Relaxed structures from a DFT study of these cases:
- a 2-atom Ru cluster on bare β-Mo2N(001)
- a single Ru adatom on bare β-Mo2N(001)
- a 3-atom Ru cluster on bare β-Mo2N(001)
- a 4-atom Ru cluster on bare β-Mo2N(001)
- a 5-atom Ru cluster on bare β-Mo2N(001)
- a 6-atom Ru cluster on bare β-Mo2N(001)

They can include metastable forms and reference structures, such as a clean host or a free molecule. Learned potentials proposed many of the starting structures, and made any amorphous part.

A slab (Mo64N32Ru2, net moment 2.3 μB), relaxed in PBEsol with the first 48 atoms held:
98
Lattice="12.0144 0 0 0 12.0144 0 0 0 24.9" pbc="T T F"
Mo 3.004 0 2
Mo 9.011 0 2
Mo 0 3.004 2
Mo 6.007 3.004 2
Mo 3.004 6.007 2
Mo 9.011 6.007 2
Mo 0 9.011 2
Mo 6.007 9.011 2
N 4.505 1.502 2.11
N 10.513 1.502 2.11
N 1.502 4.505 2.11
N 7.509 4.505 2.11
N 4.505 7.509 2.11
N 10.513 7.509 2.11
N 1.502 10.513 2.11
N 7.509 10.513 2.11
Mo 0 0 2.221
Mo 6.007 0 2.221
Mo 3.004 3.004 2.221
Mo 9.011 3.004 2.221
Mo 0 6.007 2.221
Mo 6.007 6.007 2.221
Mo 3.004 9.011 2.221
Mo 9.011 9.011 2.221
Mo 1.502 1.502 3.975
Mo 7.509 1.502 3.975
Mo 4.505 4.505 3.975
Mo 10.513 4.505 3.975
Mo 1.502 7.509 3.975
Mo 7.509 7.509 3.975
Mo 4.505 10.513 3.975
Mo 10.513 10.513 3.975
N 3.004 0 4.085
N 9.011 0 4.085
N 0 3.004 4.085
N 6.007 3.004 4.085
N 3.004 6.007 4.085
N 9.011 6.007 4.085
N 0 9.011 4.085
N 6.007 9.011 4.085
Mo 4.505 1.502 4.196
Mo 10.513 1.502 4.196
Mo 1.502 4.505 4.196
Mo 7.509 4.505 4.196
Mo 4.505 7.509 4.196
Mo 10.513 7.509 4.196
Mo 1.502 10.513 4.196
Mo 7.509 10.513 4.196
Mo 6.018 0.004 6.147
N 1.504 1.501 6.053
N 7.507 1.504 6.061
Mo 3.008 3.014 6.146
Mo 9.007 2.994 6.146
N 4.507 4.505 6.061
N 10.511 4.507 6.053
Mo 5.997 6.003 6.146
N 1.492 7.519 6.056
N 7.51 7.507 6.053
N 4.504 10.515 6.053
N 10.522 10.504 6.056
Mo 12.004 6.015 6.157
Mo 2.996 9.021 6.157
Mo 9.018 9.001 6.157
Mo 0.011 12.007 6.157
Mo 0 3.004 6.262
Mo 6.007 3.004 6.28
Mo 2.986 6.025 6.257
Mo 9.04 6.037 6.252
Mo 0 9.011 6.274
Mo 6.007 9.011 6.262
Mo 2.975 11.986 6.253
Mo 9.027 11.997 6.257
Mo 10.522 1.499 7.937
Mo 1.494 4.509 7.938
Mo 4.502 7.517 7.937
Mo 10.507 7.503 7.944
Mo 1.508 10.519 7.944
Mo 7.513 10.504 7.937
Mo 1.483 1.494 8.026
Mo 4.513 1.508 8.026
Mo 7.504 4.498 8.027
Mo 10.53 4.514 8.026
Mo 1.517 7.494 8.027
Mo 7.517 7.526 8.025
Mo 4.498 10.495 8.026
Mo 10.498 10.528 8.027
Mo 7.503 1.505 8.069
Mo 4.508 4.5 8.07
N 2.943 3.011 8.264
N 9.071 2.994 8.263
N 12.013 6.02 8.321
N 5.999 6.067 8.263
N 2.99 9.012 8.32
N 9.024 9.009 8.321
N 0.002 12.001 8.321
N 6.016 11.954 8.265
Ru 6.006 3.01 9.504
Ru 5.978 3.131 11.661

A slab (Mo64N32Ru2, net moment 0.8 μB), relaxed in PBEsol with the first 48 atoms held:
98
Lattice="12.0144 0 0 0 12.0144 0 0 0 24.9" pbc="T T F"
Mo 3.004 0 2
Mo 9.011 0 2
Mo 0 3.004 2
Mo 6.007 3.004 2
Mo 3.004 6.007 2
Mo 9.011 6.007 2
Mo 0 9.011 2
Mo 6.007 9.011 2
N 4.505 1.502 2.11
N 10.513 1.502 2.11
N 1.502 4.505 2.11
N 7.509 4.505 2.11
N 4.505 7.509 2.11
N 10.513 7.509 2.11
N 1.502 10.513 2.11
N 7.509 10.513 2.11
Mo 0 0 2.221
Mo 6.007 0 2.221
Mo 3.004 3.004 2.221
Mo 9.011 3.004 2.221
Mo 0 6.007 2.221
Mo 6.007 6.007 2.221
Mo 3.004 9.011 2.221
Mo 9.011 9.011 2.221
Mo 1.502 1.502 3.975
Mo 7.509 1.502 3.975
Mo 4.505 4.505 3.975
Mo 10.513 4.505 3.975
Mo 1.502 7.509 3.975
Mo 7.509 7.509 3.975
Mo 4.505 10.513 3.975
Mo 10.513 10.513 3.975
N 3.004 0 4.085
N 9.011 0 4.085
N 0 3.004 4.085
N 6.007 3.004 4.085
N 3.004 6.007 4.085
N 9.011 6.007 4.085
N 0 9.011 4.085
N 6.007 9.011 4.085
Mo 4.505 1.502 4.196
Mo 10.513 1.502 4.196
Mo 1.502 4.505 4.196
Mo 7.509 4.505 4.196
Mo 4.505 7.509 4.196
Mo 10.513 7.509 4.196
Mo 1.502 10.513 4.196
Mo 7.509 10.513 4.196
N 1.512 1.507 6.041
N 4.504 4.514 6.044
N 7.508 7.518 6.045
N 7.522 1.521 6.083
Mo 3.006 3.007 6.145
N 10.505 4.502 6.078
Mo 5.972 6.035 6.115
Mo 12.007 5.991 6.143
N 1.506 7.491 6.05
Mo 3.005 8.985 6.137
N 4.499 10.505 6.056
N 10.516 10.519 6.051
Mo 0.067 11.942 6.107
Mo 5.987 12.001 6.131
Mo 6.003 3.021 6.249
Mo 0.015 8.984 6.248
Mo 5.964 8.978 6.237
Mo 9.024 9.023 6.152
Mo 2.992 11.99 6.245
Mo 9.012 0.028 6.271
Mo 9.022 3.006 6.296
Mo 0.031 3.055 6.262
Mo 3 5.998 6.267
Mo 9.02 6.055 6.254
Mo 4.465 1.485 7.926
Mo 1.513 4.491 7.936
Mo 4.507 7.51 7.937
Mo 10.527 7.56 7.934
Mo 1.518 10.475 7.93
Mo 10.693 1.418 7.963
Mo 1.513 1.49 8.008
Mo 4.521 4.476 8.013
Mo 7.546 4.682 8.044
Mo 1.503 7.518 8.017
Mo 7.476 7.586 8.011
Mo 4.448 10.446 8.027
Mo 7.514 10.539 8.013
Mo 10.482 10.537 8.043
Mo 7.243 1.336 8.075
Mo 10.522 4.683 8.111
N 3.004 3.001 8.309
N 0.058 6.044 8.315
N 5.957 6.052 8.291
N 2.986 8.967 8.331
N 9.019 8.985 8.3
N 0.119 11.922 8.291
N 5.826 11.899 8.329
Ru 9.03 2.646 9.136
N 8.979 4.582 9.337
Ru 8.967 0.098 9.49

A slab (Mo64N32Ru2, net moment 1.3 μB), relaxed in r2SCAN+rVV10 with the first 48 atoms held:
98
Lattice="12.0144 0 0 0 12.0144 0 0 0 24.9" pbc="T T F"
Mo 3.004 0 2
Mo 9.011 0 2
Mo 0 3.004 2
Mo 6.007 3.004 2
Mo 3.004 6.007 2
Mo 9.011 6.007 2
Mo 0 9.011 2
Mo 6.007 9.011 2
N 4.505 1.502 2.11
N 10.513 1.502 2.11
N 1.502 4.505 2.11
N 7.509 4.505 2.11
N 4.505 7.509 2.11
N 10.513 7.509 2.11
N 1.502 10.513 2.11
N 7.509 10.513 2.11
Mo 0 0 2.221
Mo 6.007 0 2.221
Mo 3.004 3.004 2.221
Mo 9.011 3.004 2.221
Mo 0 6.007 2.221
Mo 6.007 6.007 2.221
Mo 3.004 9.011 2.221
Mo 9.011 9.011 2.221
Mo 1.502 1.502 3.975
Mo 7.509 1.502 3.975
Mo 4.505 4.505 3.975
Mo 10.513 4.505 3.975
Mo 1.502 7.509 3.975
Mo 7.509 7.509 3.975
Mo 4.505 10.513 3.975
Mo 10.513 10.513 3.975
N 3.004 0 4.085
N 9.011 0 4.085
N 0 3.004 4.085
N 6.007 3.004 4.085
N 3.004 6.007 4.085
N 9.011 6.007 4.085
N 0 9.011 4.085
N 6.007 9.011 4.085
Mo 4.505 1.502 4.196
Mo 10.513 1.502 4.196
Mo 1.502 4.505 4.196
Mo 7.509 4.505 4.196
Mo 4.505 7.509 4.196
Mo 10.513 7.509 4.196
Mo 1.502 10.513 4.196
Mo 7.509 10.513 4.196
Mo 6.029 0.007 6.138
N 1.507 1.494 6.061
N 7.522 1.511 6.116
N 4.495 4.511 6.054
N 10.498 4.497 6.095
Mo 5.942 6.059 6.099
N 1.483 7.507 6.073
N 7.504 7.515 6.06
N 4.501 10.511 6.06
N 10.524 10.494 6.071
Mo 3.01 3.011 6.156
Mo 8.991 3.028 6.212
Mo 11.984 6 6.188
Mo 3.004 9.01 6.167
Mo 9.021 8.999 6.176
Mo 0.045 11.965 6.16
Mo 0.024 3.004 6.285
Mo 6.014 3.019 6.295
Mo 2.968 6.022 6.278
Mo 9.032 6.031 6.299
Mo 6.005 9.028 6.288
Mo 12.013 8.991 6.303
Mo 2.976 11.974 6.267
Mo 9.009 11.969 6.297
Mo 10.621 1.367 7.947
Mo 1.51 1.499 8.046
Mo 1.489 4.491 7.963
Mo 4.487 7.534 7.957
Mo 10.504 7.471 7.975
Mo 7.54 7.551 8.043
Mo 1.534 10.488 7.957
Mo 4.506 10.511 8.045
Mo 7.534 10.545 7.963
Mo 4.503 1.477 8.057
Mo 4.517 4.539 8.075
Mo 10.6 4.538 8.105
Mo 7.389 4.661 8.075
Mo 1.525 7.506 8.058
Mo 10.511 10.501 8.053
Mo 7.418 1.535 8.17
N 9.359 2.811 8.281
N 2.952 3.027 8.304
N 5.958 6.136 8.31
N 6.029 11.951 8.308
N 0.047 6.055 8.402
N 3.013 9.016 8.374
N 9.035 9.013 8.365
N 0.093 11.922 8.383
Ru 5.756 2.877 9.587
Ru 8.306 3.474 9.774

A slab (Mo64N32Ru2), relaxed in RPBE with the first 48 atoms held:
98
Lattice="12.0144 0 0 0 12.0144 0 0 0 24.9" pbc="T T F"
Mo 3.004 0 2
Mo 9.011 0 2
Mo 0 3.004 2
Mo 6.007 3.004 2
Mo 3.004 6.007 2
Mo 9.011 6.007 2
Mo 0 9.011 2
Mo 6.007 9.011 2
N 4.505 1.502 2.11
N 10.513 1.502 2.11
N 1.502 4.505 2.11
N 7.509 4.505 2.11
N 4.505 7.509 2.11
N 10.513 7.509 2.11
N 1.502 10.513 2.11
N 7.509 10.513 2.11
Mo 0 0 2.221
Mo 6.007 0 2.221
Mo 3.004 3.004 2.221
Mo 9.011 3.004 2.221
Mo 0 6.007 2.221
Mo 6.007 6.007 2.221
Mo 3.004 9.011 2.221
Mo 9.011 9.011 2.221
Mo 1.502 1.502 3.975
Mo 7.509 1.502 3.975
Mo 4.505 4.505 3.975
Mo 10.513 4.505 3.975
Mo 1.502 7.509 3.975
Mo 7.509 7.509 3.975
Mo 4.505 10.513 3.975
Mo 10.513 10.513 3.975
N 3.004 0 4.085
N 9.011 0 4.085
N 0 3.004 4.085
N 6.007 3.004 4.085
N 3.004 6.007 4.085
N 9.011 6.007 4.085
N 0 9.011 4.085
N 6.007 9.011 4.085
Mo 4.505 1.502 4.196
Mo 10.513 1.502 4.196
Mo 1.502 4.505 4.196
Mo 7.509 4.505 4.196
Mo 4.505 7.509 4.196
Mo 10.513 7.509 4.196
Mo 1.502 10.513 4.196
Mo 7.509 10.513 4.196
N 1.509 1.498 6.111
N 4.495 4.519 6.096
N 10.493 4.499 6.15
N 1.486 7.51 6.123
N 7.51 7.518 6.108
N 4.505 10.512 6.113
N 10.519 10.505 6.122
Mo 6.018 0.013 6.226
N 7.52 1.52 6.188
Mo 3.015 3.012 6.245
Mo 11.993 6 6.249
Mo 5.954 6.051 6.172
Mo 3.001 9.006 6.237
Mo 9.02 9.006 6.243
Mo 0.035 11.973 6.226
Mo 0.013 2.998 6.339
Mo 6.011 3.02 6.321
Mo 8.993 3.034 6.329
Mo 2.972 6.015 6.335
Mo 6.005 9.022 6.337
Mo 2.973 11.97 6.314
Mo 9.031 6.032 6.352
Mo 0.001 8.999 6.355
Mo 9.012 11.998 6.364
Mo 4.494 7.524 8.048
Mo 10.599 1.398 8.07
Mo 1.505 1.492 8.118
Mo 1.5 4.496 8.062
Mo 1.527 7.509 8.131
Mo 7.537 7.543 8.115
Mo 10.509 7.483 8.067
Mo 1.53 10.496 8.056
Mo 4.501 10.501 8.121
Mo 7.532 10.545 8.055
Mo 10.517 10.501 8.127
Mo 4.518 1.478 8.153
Mo 4.563 4.498 8.168
Mo 10.587 4.53 8.176
Mo 7.407 4.606 8.172
Mo 7.38 1.534 8.26
N 2.956 3.014 8.431
N 5.98 6.117 8.415
N 6.014 11.93 8.446
N 9.354 2.86 8.495
N 0.044 6.051 8.496
N 3.008 9.011 8.483
N 9.032 9.012 8.471
N 0.075 11.935 8.488
Ru 5.652 2.891 9.824
Ru 8.17 3.374 9.988

A slab (Mo64N32Ru2, net moment 2.4 μB), relaxed in r2SCAN+rVV10 with the first 48 atoms held:
98
Lattice="12.0144 0 0 0 12.0144 0 0 0 24.9" pbc="T T F"
Mo 3.004 0 2
Mo 9.011 0 2
Mo 0 3.004 2
Mo 6.007 3.004 2
Mo 3.004 6.007 2
Mo 9.011 6.007 2
Mo 0 9.011 2
Mo 6.007 9.011 2
N 4.505 1.502 2.11
N 10.513 1.502 2.11
N 1.502 4.505 2.11
N 7.509 4.505 2.11
N 4.505 7.509 2.11
N 10.513 7.509 2.11
N 1.502 10.513 2.11
N 7.509 10.513 2.11
Mo 0 0 2.221
Mo 6.007 0 2.221
Mo 3.004 3.004 2.221
Mo 9.011 3.004 2.221
Mo 0 6.007 2.221
Mo 6.007 6.007 2.221
Mo 3.004 9.011 2.221
Mo 9.011 9.011 2.221
Mo 1.502 1.502 3.975
Mo 7.509 1.502 3.975
Mo 4.505 4.505 3.975
Mo 10.513 4.505 3.975
Mo 1.502 7.509 3.975
Mo 7.509 7.509 3.975
Mo 4.505 10.513 3.975
Mo 10.513 10.513 3.975
N 3.004 0 4.085
N 9.011 0 4.085
N 0 3.004 4.085
N 6.007 3.004 4.085
N 3.004 6.007 4.085
N 9.011 6.007 4.085
N 0 9.011 4.085
N 6.007 9.011 4.085
Mo 4.505 1.502 4.196
Mo 10.513 1.502 4.196
Mo 1.502 4.505 4.196
Mo 7.509 4.505 4.196
Mo 4.505 7.509 4.196
Mo 10.513 7.509 4.196
Mo 1.502 10.513 4.196
Mo 7.509 10.513 4.196
N 1.503 1.5 6.068
N 7.505 1.503 6.074
N 4.506 4.502 6.074
N 10.508 4.505 6.068
N 1.49 7.518 6.072
N 7.508 7.504 6.067
N 4.504 10.514 6.068
N 10.521 10.502 6.072
Mo 6.019 0.006 6.159
Mo 3.01 3.015 6.159
Mo 9.003 2.993 6.158
Mo 5.996 5.999 6.158
Mo 12.002 6.013 6.176
Mo 2.998 9.023 6.176
Mo 9.016 8.998 6.176
Mo 0.012 12.009 6.176
Mo -0.001 3.003 6.295
Mo 6.005 3.002 6.314
Mo 2.982 6.026 6.288
Mo 9.043 6.04 6.284
Mo -0.001 9.011 6.308
Mo 6.006 9.009 6.294
Mo 2.97 11.982 6.284
Mo 9.028 11.994 6.288
Mo 10.518 1.501 7.957
Mo 1.496 4.506 7.957
Mo 4.504 7.512 7.957
Mo 10.507 7.504 7.964
Mo 1.506 10.517 7.964
Mo 7.51 10.505 7.957
Mo 1.479 1.49 8.056
Mo 4.51 1.504 8.051
Mo 7.503 1.504 8.101
Mo 4.506 4.501 8.102
Mo 7.507 4.501 8.053
Mo 10.531 4.517 8.056
Mo 1.522 7.487 8.057
Mo 7.52 7.528 8.056
Mo 4.493 10.491 8.056
Mo 10.49 10.534 8.058
N 2.942 3.008 8.291
N 9.07 2.994 8.291
N 6 6.066 8.29
N 6.014 11.952 8.292
N -0.001 6.021 8.367
N 2.989 9.009 8.367
N 9.025 9.01 8.368
N -0.001 11.999 8.368
Ru 6.003 3.012 9.536
Ru 5.984 3.197 11.727

A slab (Mo64N32Ru2, net moment 2.4 μB), relaxed in RPBE with the first 48 atoms held:
98
Lattice="12.0144 0 0 0 12.0144 0 0 0 24.9" pbc="T T F"
Mo 3.004 0 2
Mo 9.011 0 2
Mo 0 3.004 2
Mo 6.007 3.004 2
Mo 3.004 6.007 2
Mo 9.011 6.007 2
Mo 0 9.011 2
Mo 6.007 9.011 2
N 4.505 1.502 2.11
N 10.513 1.502 2.11
N 1.502 4.505 2.11
N 7.509 4.505 2.11
N 4.505 7.509 2.11
N 10.513 7.509 2.11
N 1.502 10.513 2.11
N 7.509 10.513 2.11
Mo 0 0 2.221
Mo 6.007 0 2.221
Mo 3.004 3.004 2.221
Mo 9.011 3.004 2.221
Mo 0 6.007 2.221
Mo 6.007 6.007 2.221
Mo 3.004 9.011 2.221
Mo 9.011 9.011 2.221
Mo 1.502 1.502 3.975
Mo 7.509 1.502 3.975
Mo 4.505 4.505 3.975
Mo 10.513 4.505 3.975
Mo 1.502 7.509 3.975
Mo 7.509 7.509 3.975
Mo 4.505 10.513 3.975
Mo 10.513 10.513 3.975
N 3.004 0 4.085
N 9.011 0 4.085
N 0 3.004 4.085
N 6.007 3.004 4.085
N 3.004 6.007 4.085
N 9.011 6.007 4.085
N 0 9.011 4.085
N 6.007 9.011 4.085
Mo 4.505 1.502 4.196
Mo 10.513 1.502 4.196
Mo 1.502 4.505 4.196
Mo 7.509 4.505 4.196
Mo 4.505 7.509 4.196
Mo 10.513 7.509 4.196
Mo 1.502 10.513 4.196
Mo 7.509 10.513 4.196
N 1.505 1.502 6.121
N 7.505 1.506 6.131
N 4.509 4.502 6.131
N 10.51 4.505 6.12
N 1.493 7.518 6.124
N 7.509 7.506 6.12
N 4.506 10.516 6.121
N 10.521 10.505 6.124
Mo 6.018 0.01 6.244
Mo 3.014 3.015 6.243
Mo 9.001 2.993 6.243
Mo 5.997 5.997 6.243
Mo 12.004 6.012 6.245
Mo 2.998 9.022 6.245
Mo 9.016 9 6.245
Mo 0.011 12.009 6.245
Mo 0 3.004 6.347
Mo 2.986 6.025 6.345
Mo 9.034 6.03 6.336
Mo 6.007 9.011 6.347
Mo 2.981 11.992 6.337
Mo 9.028 11.997 6.345
Mo 6.007 3.003 6.372
Mo 0 9.011 6.359
Mo 1.484 1.491 8.132
Mo 10.522 1.498 8.056
Mo 1.494 4.51 8.056
Mo 10.529 4.517 8.131
Mo 1.518 7.493 8.133
Mo 4.501 7.517 8.056
Mo 7.52 7.526 8.131
Mo 10.505 7.501 8.059
Mo 1.51 10.521 8.059
Mo 4.494 10.496 8.131
Mo 7.514 10.503 8.056
Mo 10.496 10.53 8.133
Mo 4.522 1.518 8.159
Mo 7.496 1.512 8.188
Mo 4.515 4.494 8.189
Mo 7.494 4.488 8.16
N 2.939 3.011 8.414
N 9.075 2.994 8.413
N 5.999 6.071 8.412
N 6.016 11.95 8.414
N 12.012 6.022 8.477
N 2.989 9.013 8.477
N 9.026 9.008 8.477
N 0.002 11.999 8.478
Ru 6.006 3.013 9.737
Ru 5.989 3.096 11.948

A slab (Mo64N32Ru3), relaxed in PBEsol with the first 48 atoms held:
99
Lattice="12.0144 0 0 0 12.0144 0 0 0 24.9" pbc="T T F"
Mo 3.004 0 2
Mo 9.011 0 2
Mo 0 3.004 2
Mo 6.007 3.004 2
Mo 3.004 6.007 2
Mo 9.011 6.007 2
Mo 0 9.011 2
Mo 6.007 9.011 2
N 4.505 1.502 2.11
N 10.513 1.502 2.11
N 1.502 4.505 2.11
N 7.509 4.505 2.11
N 4.505 7.509 2.11
N 10.513 7.509 2.11
N 1.502 10.513 2.11
N 7.509 10.513 2.11
Mo 0 0 2.221
Mo 6.007 0 2.221
Mo 3.004 3.004 2.221
Mo 9.011 3.004 2.221
Mo 0 6.007 2.221
Mo 6.007 6.007 2.221
Mo 3.004 9.011 2.221
Mo 9.011 9.011 2.221
Mo 1.502 1.502 3.975
Mo 7.509 1.502 3.975
Mo 4.505 4.505 3.975
Mo 10.513 4.505 3.975
Mo 1.502 7.509 3.975
Mo 7.509 7.509 3.975
Mo 4.505 10.513 3.975
Mo 10.513 10.513 3.975
N 3.004 0 4.085
N 9.011 0 4.085
N 0 3.004 4.085
N 6.007 3.004 4.085
N 3.004 6.007 4.085
N 9.011 6.007 4.085
N 0 9.011 4.085
N 6.007 9.011 4.085
Mo 4.505 1.502 4.196
Mo 10.513 1.502 4.196
Mo 1.502 4.505 4.196
Mo 7.509 4.505 4.196
Mo 4.505 7.509 4.196
Mo 10.513 7.509 4.196
Mo 1.502 10.513 4.196
Mo 7.509 10.513 4.196
N 1.518 1.51 6.049
N 7.493 1.517 6.042
N 4.505 4.507 6.047
N 10.512 4.502 6.046
N 1.513 7.501 6.042
N 4.506 10.516 6.045
Mo 0.04 0.003 6.13
Mo 5.994 0.027 6.116
Mo 3.023 2.999 6.135
Mo 8.983 3.011 6.149
Mo 0.044 5.985 6.141
Mo 5.995 6.013 6.146
N 7.498 7.511 6.051
Mo 3.005 8.998 6.147
N 10.52 10.514 6.121
Mo 8.968 0.007 6.21
Mo 0.056 3.052 6.226
Mo 8.941 5.948 6.236
Mo 5.962 8.966 6.24
Mo 8.991 9.032 6.182
Mo 3.041 0.026 6.252
Mo 5.998 3.011 6.257
Mo 3.015 5.984 6.259
Mo 0.006 8.984 6.32
Mo 4.519 1.482 7.942
Mo 1.508 4.477 7.944
Mo 7.504 4.503 7.946
Mo 4.486 7.493 7.945
Mo 1.56 1.574 8.019
Mo 10.49 1.581 8.035
Mo 4.495 4.483 8.015
Mo 10.518 4.493 8.014
Mo 10.488 7.349 7.993
Mo 7.372 7.426 8.035
Mo 1.456 7.542 8.049
Mo 1.54 10.492 8.044
Mo 4.536 10.489 8.017
Mo 7.52 1.419 8.064
Mo 7.59 10.591 8.09
N 8.943 8.681 8.203
Mo 10.59 10.963 8.153
N 0.159 0.178 8.287
N 3.055 3.013 8.33
N 8.959 3.064 8.288
N 0.067 5.907 8.296
N 5.931 5.941 8.343
N 3.055 8.983 8.278
N 5.968 11.996 8.278
Ru 11.749 9.107 9.231
Ru 9.044 0.128 9.675
Ru 9.308 9.613 9.837

A slab (Mo64N32Ru3, net moment 1.4 μB), relaxed in PBEsol with the first 48 atoms held:
99
Lattice="12.0144 0 0 0 12.0144 0 0 0 24.9" pbc="T T F"
Mo 3.004 0 2
Mo 9.011 0 2
Mo 0 3.004 2
Mo 6.007 3.004 2
Mo 3.004 6.007 2
Mo 9.011 6.007 2
Mo 0 9.011 2
Mo 6.007 9.011 2
N 4.505 1.502 2.11
N 10.513 1.502 2.11
N 1.502 4.505 2.11
N 7.509 4.505 2.11
N 4.505 7.509 2.11
N 10.513 7.509 2.11
N 1.502 10.513 2.11
N 7.509 10.513 2.11
Mo 0 0 2.221
Mo 6.007 0 2.221
Mo 3.004 3.004 2.221
Mo 9.011 3.004 2.221
Mo 0 6.007 2.221
Mo 6.007 6.007 2.221
Mo 3.004 9.011 2.221
Mo 9.011 9.011 2.221
Mo 1.502 1.502 3.975
Mo 7.509 1.502 3.975
Mo 4.505 4.505 3.975
Mo 10.513 4.505 3.975
Mo 1.502 7.509 3.975
Mo 7.509 7.509 3.975
Mo 4.505 10.513 3.975
Mo 10.513 10.513 3.975
N 3.004 0 4.085
N 9.011 0 4.085
N 0 3.004 4.085
N 6.007 3.004 4.085
N 3.004 6.007 4.085
N 9.011 6.007 4.085
N 0 9.011 4.085
N 6.007 9.011 4.085
Mo 4.505 1.502 4.196
Mo 10.513 1.502 4.196
Mo 1.502 4.505 4.196
Mo 7.509 4.505 4.196
Mo 4.505 7.509 4.196
Mo 10.513 7.509 4.196
Mo 1.502 10.513 4.196
Mo 7.509 10.513 4.196
N 10.517 4.506 6.048
N 7.52 7.51 6.04
Mo 11.958 0.054 6.138
N 1.499 1.518 6.051
N 7.512 1.489 6.051
Mo 9.013 2.999 6.141
N 4.51 4.511 6.057
Mo 6.06 5.938 6.081
Mo 0.021 6.013 6.142
N 1.518 7.518 6.097
N 4.501 10.505 6.076
N 10.495 10.529 6.055
Mo 3.019 3.012 6.151
Mo 6.03 2.971 6.245
Mo 11.975 2.983 6.242
Mo 9.023 6.002 6.249
Mo 3.018 8.997 6.16
Mo 9.004 9.019 6.16
Mo 5.999 11.988 6.167
Mo 3.015 0.028 6.251
Mo 8.995 0.005 6.269
Mo 3.014 6.021 6.31
Mo 6.035 9.036 6.261
Mo 11.977 9.034 6.252
Mo 4.502 1.457 7.943
Mo 10.488 1.54 7.943
Mo 7.539 4.498 7.933
Mo 10.538 7.535 7.933
Mo 1.367 10.649 7.899
Mo 1.491 1.501 8.021
Mo 7.489 1.514 8.022
Mo 1.48 4.505 8.038
Mo 10.485 4.519 8.018
Mo 7.569 7.527 8.01
Mo 7.486 10.508 7.95
Mo 10.496 10.514 8.024
Mo 4.477 4.41 8.063
Mo 4.738 7.436 8.069
Mo 1.448 7.508 8.121
Mo 4.523 10.54 8.082
N 6.127 5.934 8.241
N 2.756 9.336 8.197
N 6.034 0.005 8.346
N 11.907 0.096 8.339
N 3.008 2.912 8.282
N 9 3.002 8.32
N 11.942 6.008 8.285
N 9.015 9.028 8.325
Ru 2.996 5.938 9.412
Ru 3.493 8.424 9.787
Ru 3.275 6.797 11.512

A slab (Mo64N32Ru3), relaxed in PBEsol with the first 48 atoms held:
99
Lattice="12.0144 0 0 0 12.0144 0 0 0 24.9" pbc="T T F"
Mo 3.004 0 2
Mo 9.011 0 2
Mo 0 3.004 2
Mo 6.007 3.004 2
Mo 3.004 6.007 2
Mo 9.011 6.007 2
Mo 0 9.011 2
Mo 6.007 9.011 2
N 4.505 1.502 2.11
N 10.513 1.502 2.11
N 1.502 4.505 2.11
N 7.509 4.505 2.11
N 4.505 7.509 2.11
N 10.513 7.509 2.11
N 1.502 10.513 2.11
N 7.509 10.513 2.11
Mo 0 0 2.221
Mo 6.007 0 2.221
Mo 3.004 3.004 2.221
Mo 9.011 3.004 2.221
Mo 0 6.007 2.221
Mo 6.007 6.007 2.221
Mo 3.004 9.011 2.221
Mo 9.011 9.011 2.221
Mo 1.502 1.502 3.975
Mo 7.509 1.502 3.975
Mo 4.505 4.505 3.975
Mo 10.513 4.505 3.975
Mo 1.502 7.509 3.975
Mo 7.509 7.509 3.975
Mo 4.505 10.513 3.975
Mo 10.513 10.513 3.975
N 3.004 0 4.085
N 9.011 0 4.085
N 0 3.004 4.085
N 6.007 3.004 4.085
N 3.004 6.007 4.085
N 9.011 6.007 4.085
N 0 9.011 4.085
N 6.007 9.011 4.085
Mo 4.505 1.502 4.196
Mo 10.513 1.502 4.196
Mo 1.502 4.505 4.196
Mo 7.509 4.505 4.196
Mo 4.505 7.509 4.196
Mo 10.513 7.509 4.196
Mo 1.502 10.513 4.196
Mo 7.509 10.513 4.196
N 7.503 1.513 6.048
N 4.495 4.498 6.042
N 10.517 4.512 6.04
N 1.516 7.5 6.033
N 4.512 10.514 6.041
Mo 6.013 0.017 6.15
N 1.485 1.483 6.076
Mo 2.99 2.995 6.132
Mo 8.954 3.056 6.105
Mo 0.006 6.011 6.143
Mo 5.995 6 6.128
N 7.499 7.496 6.051
Mo 3.029 8.972 6.119
Mo 9.006 8.983 6.127
N 10.529 10.506 6.082
Mo 3.064 0.037 6.243
Mo 8.998 0.029 6.22
Mo 5.98 3.011 6.247
Mo 3.012 5.977 6.248
Mo 8.979 5.987 6.243
Mo 5.976 8.966 6.227
Mo 0.046 3.033 6.255
Mo 0.013 8.975 6.288
Mo 12.008 11.994 6.342
Mo 4.555 1.517 7.935
Mo 1.5 4.521 7.942
Mo 7.486 4.51 7.929
Mo 4.514 7.494 7.93
Mo 7.541 1.483 8.042
Mo 10.449 1.649 7.978
Mo 4.52 4.506 8.007
Mo 10.495 4.524 8.009
Mo 7.431 7.431 8.02
Mo 1.471 7.502 8.032
Mo 10.495 7.453 8.04
Mo 4.606 10.474 8.007
Mo 7.473 10.518 8.025
Mo 1.685 1.554 8.099
Mo 10.186 10.331 8.103
Mo 1.758 10.577 8.159
N 5.979 0.036 8.303
N 3.062 3.069 8.313
N 8.938 3.109 8.29
N 0.011 5.958 8.284
N 5.968 5.964 8.331
N 8.821 8.832 8.299
N 3.112 8.947 8.265
Ru 11.736 0.019 9.165
Ru 11.971 9.218 9.251
N 1.688 0.053 9.367
Ru 9.156 11.997 9.495
